Relaxed structures from a DFT study of a free-standing (011) film of 12 cation layers cut from monoclinic (P21/c) HfO2; bare

They can include metastable forms, forms that only their symmetry keeps from distorting, and reference structures, such as a clean host or a free molecule. Many lattices were held, and may come from another functional. Learned potentials proposed many of the starting structures, and made any amorphous part.

A film (24 Hf and 48 O atoms), relaxed in r2SCAN+rVV10:
72
Lattice="5.0868 0 0 0.8486 7.3276 0 0 0 34.7" pbc="T T F"
O 3.398 0.097 7.006
O 0.777 2.785 7.151
O 1.608 6.287 7.303
Hf 1.742 0.881 7.632
Hf 2.101 4.299 7.559
O 4.002 4.782 8.033
O 2.929 2.493 8.27
Hf 5.014 6.504 8.614
O 0.148 1.02 9.091
Hf 4.664 3.029 9.088
O 1.13 4.567 9.242
O 3.289 7.326 9.382
O 3.507 3.737 10.659
O 5.68 6.452 10.824
Hf 1.286 0.619 10.957
O 0.693 2.669 10.971
Hf 1.745 4.615 11.286
O 3.06 1.203 11.826
O 2.87 6.182 11.906
Hf 4.2 2.776 12.453
O 5.258 4.701 12.749
Hf 4.636 6.745 12.753
O 0.257 0.91 12.87
O 2.458 3.669 13.037
O 2.646 0.056 14.341
O 4.832 2.807 14.5
Hf 1.309 4.301 14.616
O 5.774 6.341 14.635
Hf 0.892 0.94 14.909
O 2.026 2.517 15.548
O 3.065 4.868 15.495
Hf 4.203 6.445 16.123
O 4.411 1.045 16.4
Hf 3.78 3.082 16.432
O 5.347 4.574 16.534
O 1.604 0.004 16.694
O 2.641 3.72 18.006
O 4.834 6.478 18.166
Hf 0.465 0.643 18.268
O 4.921 2.68 18.3
Hf 0.891 4.607 18.577
O 2.22 1.208 19.152
O 2.028 6.185 19.206
Hf 3.353 2.785 19.791
O 4.407 4.711 20.065
Hf 3.785 6.751 20.084
O 4.5 0.918 20.201
O 1.599 3.668 20.359
O 1.787 0.056 21.663
O 3.988 2.814 21.83
Hf 5.545 4.308 21.947
O 4.922 6.351 21.952
Hf 5.132 0.949 22.247
O 2.224 4.87 22.795
O 1.186 2.521 22.874
Hf 3.349 6.437 23.414
O 3.553 1.056 23.729
Hf 2.96 3.106 23.743
O 4.501 4.6 23.876
O 1.587 7.315 24.041
O 1.806 3.726 25.318
O 3.965 6.485 25.458
Hf 4.669 0.695 25.612
O 4.098 2.705 25.61
Hf 5.167 4.548 26.086
O 1.317 1.232 26.43
O 1.093 6.27 26.668
Hf 2.504 2.844 27.068
Hf 2.994 6.753 27.141
O 3.486 4.765 27.398
O 3.468 0.94 27.549
O 0.848 3.628 27.694
